Relaxed structures: Pnnm PtGe2(110) on Fm-3m TiC(100)

3 cells of PtGe2(110) on 8 of TiC(100), with [001] along [001]; the film is strained by +2.1% and −1.9% in the plane and +0.4% along its normal. The learned potential PET-MAD placed the film on the substrate, for up to three pairs of terminations. DFT then relaxed up to 6 Å on each side of the interface, with the rest of the substrate held and the rest of the film rigid, and the same atoms of each slab alone.

The interface (48 C, 36 Ge, 18 Pt and 48 Ti atoms), relaxed in r2SCAN+rVV10:
150
Lattice="6.1178 6.1178 0 -6.1178 6.1178 0 0 0 38.4" pbc="T T F"
C -0.001 0 7.199
C -3.06 3.059 7.199
C -0.001 3.059 7.199
C 3.058 3.059 7.199
C -3.06 6.118 7.199
C -0.001 6.118 7.199
C 3.058 6.118 7.199
C -0.001 9.177 7.199
Ti -1.531 1.53 7.3
Ti 1.528 1.53 7.3
Ti -4.59 4.589 7.3
Ti -1.531 4.589 7.3
Ti 1.528 4.589 7.3
Ti 4.587 4.589 7.3
Ti -1.531 7.648 7.3
Ti 1.528 7.648 7.3
Ti -0.001 0.002 9.389
C 1.528 1.529 9.373
Ti -3.06 3.061 9.389
Ti -0.001 3.061 9.389
Ti 3.058 3.061 9.389
C -1.531 4.588 9.373
C 1.528 4.588 9.373
C 4.587 4.588 9.373
Ti -3.06 6.12 9.389
Ti -0.001 6.12 9.389
Ti 3.058 6.12 9.389
C -1.531 7.647 9.373
C 1.528 7.647 9.373
C 4.587 7.647 9.373
Ti -0.001 9.178 9.389
C 1.528 10.706 9.373
C 0 -0.001 11.526
Ti -1.53 1.532 11.534
Ti 1.528 1.532 11.534
C -3.059 3.058 11.526
C 0 3.058 11.526
C 3.059 3.058 11.526
Ti -4.589 4.591 11.534
Ti -1.53 4.591 11.534
Ti 1.528 4.591 11.534
Ti 4.587 4.591 11.534
C -3.059 6.117 11.526
C 0 6.117 11.526
C 3.058 6.117 11.526
Ti -1.53 7.65 11.534
Ti 1.528 7.649 11.534
C 0 9.176 11.526
C -1.526 1.529 13.699
Ti -3.057 3.059 13.681
Ti 0.003 3.056 13.678
C -4.585 4.588 13.71
C -1.528 4.587 13.697
C 1.53 4.585 13.699
Ti -6.113 6.117 13.678
Ti -3.055 6.114 13.678
Ti 0 6.116 13.681
Ti 3.06 6.117 13.668
C -4.586 7.645 13.69
C -1.529 7.644 13.71
C 1.53 7.647 13.684
Ti -3.058 9.172 13.678
Ti 0.003 9.174 13.676
C -1.526 10.703 13.687
Ti -4.577 4.577 15.816
Ti -1.525 4.584 15.819
Ti 1.528 4.591 15.807
C 3.06 6.116 15.821
Ti -4.578 7.636 15.82
Ti -1.518 7.636 15.816
Ti 4.585 7.649 15.807
Ti 1.525 7.652 15.823
Ti -1.514 10.691 15.799
C -0.002 3.061 15.878
C -3.047 6.105 15.863
C 0.003 6.116 15.878
C -3.049 9.168 15.865
C 0.007 9.17 15.88
C 3.06 9.174 15.878
C 0.009 12.225 15.865
Ti 3.07 6.106 17.839
C 1.523 1.535 17.93
Ti -0.021 3.08 17.915
Ti -3.004 6.062 17.919
Ti -3.018 9.212 17.914
Ti -0.036 12.195 17.914
Ti 0.03 6.125 17.972
C 1.533 7.643 17.98
Ti 3.051 9.146 17.972
Ti 0.011 9.165 17.958
C -1.518 10.695 17.976
C -1.508 4.567 18.059
C 1.542 4.589 18.053
C 4.588 7.635 18.053
C -4.577 4.579 18.155
C -1.52 7.636 18.155
Ge -4.486 7.544 19.787
Ge 1.895 5.02 20.005
Ge 4.155 7.28 20.005
Ge -4.314 4.879 20.18
Ge -1.82 7.371 20.18
Ge -0.054 9.229 21.071
Pt -1.881 4.939 21.218
Pt 0.083 0.622 21.355
Pt 2.435 2.975 21.355
Pt 0.379 6.65 21.401
Pt 2.526 8.797 21.4
Pt 4.31 4.866 21.622
Ge -1.284 2.538 22.306
Ge 0.52 4.342 22.306
Ge 2.649 6.526 22.436
Ge -4.309 7.367 23.223
Ge -2.28 9.292 23.399
Ge -0.116 11.456 23.398
Ge -2.543 5.601 23.542
Ge -0.456 7.571 23.607
Ge 1.604 9.632 23.607
Ge -1.323 2.345 24.788
Ge 0.712 4.38 24.788
Ge 2.747 6.428 24.86
Pt 1.067 1.99 25.596
Pt -3.011 4.03 25.594
Pt 3.106 4.029 25.596
Pt -0.972 6.07 25.594
Pt 5.145 6.068 25.596
Pt 1.068 8.109 25.594
Ge -4.702 5.719 26.386
Ge -2.663 7.758 26.386
Ge -0.624 9.797 26.386
Ge -1.454 4.512 27.567
Ge 0.585 6.551 27.567
Ge 2.625 8.59 27.567
Ge 0.29 2.762 27.869
Ge 2.329 4.801 27.869
Ge 4.369 6.841 27.869
Ge -4.628 5.637 28.87
Ge -2.589 7.676 28.87
Ge -0.55 9.715 28.87
Pt -0.205 1.22 29.797
Pt 1.834 3.26 29.797
Pt -2.276 5.328 29.793
Pt 3.873 5.299 29.797
Pt -0.237 7.367 29.793
Pt 1.803 9.406 29.793
Ge -1.892 2.907 30.527
Ge 0.147 4.946 30.527
Ge 2.186 6.985 30.527
Ge -4.038 7.079 31.252
Ge -1.998 9.119 31.252
Ge 0.041 11.158 31.252

The strained slab of Pnnm PtGe2(110) alone (36 Ge and 18 Pt atoms), relaxed in r2SCAN+rVV10:
54
Lattice="6.1178 6.1178 0 -6.1178 6.1178 0 0 0 25.6" pbc="T T F"
Ge 0.098 2.957 7.211
Ge 2.138 4.996 7.21
Ge 4.177 7.035 7.21
Ge -4.075 5.091 7.861
Ge -2.036 7.13 7.861
Ge 0.003 9.169 7.861
Pt 0.343 0.672 8.605
Pt 2.382 2.712 8.605
Pt -1.634 4.689 8.597
Pt 4.421 4.751 8.605
Pt 0.405 6.728 8.597
Pt 2.444 8.767 8.597
Ge -1.343 2.359 9.548
Ge 0.696 4.398 9.548
Ge 2.735 6.438 9.548
Ge -4.219 7.274 10.539
Ge -2.18 9.313 10.539
Ge -0.141 11.352 10.539
Ge -2.466 5.521 10.839
Ge -0.427 7.56 10.839
Ge 1.612 9.6 10.839
Ge -1.265 2.28 12.02
Ge 0.774 4.319 12.02
Ge 2.813 6.359 12.02
Pt 1.128 1.926 12.806
Pt -2.95 3.966 12.804
Pt 3.167 3.965 12.806
Pt -0.911 6.005 12.804
Pt 5.206 6.004 12.806
Pt 1.128 8.045 12.804
Ge -4.641 5.655 13.596
Ge -2.602 7.694 13.596
Ge -0.563 9.733 13.596
Ge -1.393 4.447 14.777
Ge 0.646 6.487 14.777
Ge 2.685 8.526 14.777
Ge 0.351 2.698 15.079
Ge 2.39 4.737 15.079
Ge 4.429 6.777 15.079
Ge -4.568 5.572 16.08
Ge -2.529 7.612 16.08
Ge -0.489 9.651 16.08
Pt -0.144 1.156 17.007
Pt 1.895 3.196 17.007
Pt 3.934 5.235 17.007
Pt -2.215 5.264 17.003
Pt -0.176 7.303 17.003
Pt 1.863 9.342 17.003
Ge -1.832 2.842 17.737
Ge 0.208 4.882 17.737
Ge 2.247 6.921 17.737
Ge -3.977 7.015 18.462
Ge -1.938 9.054 18.462
Ge 0.101 11.094 18.462
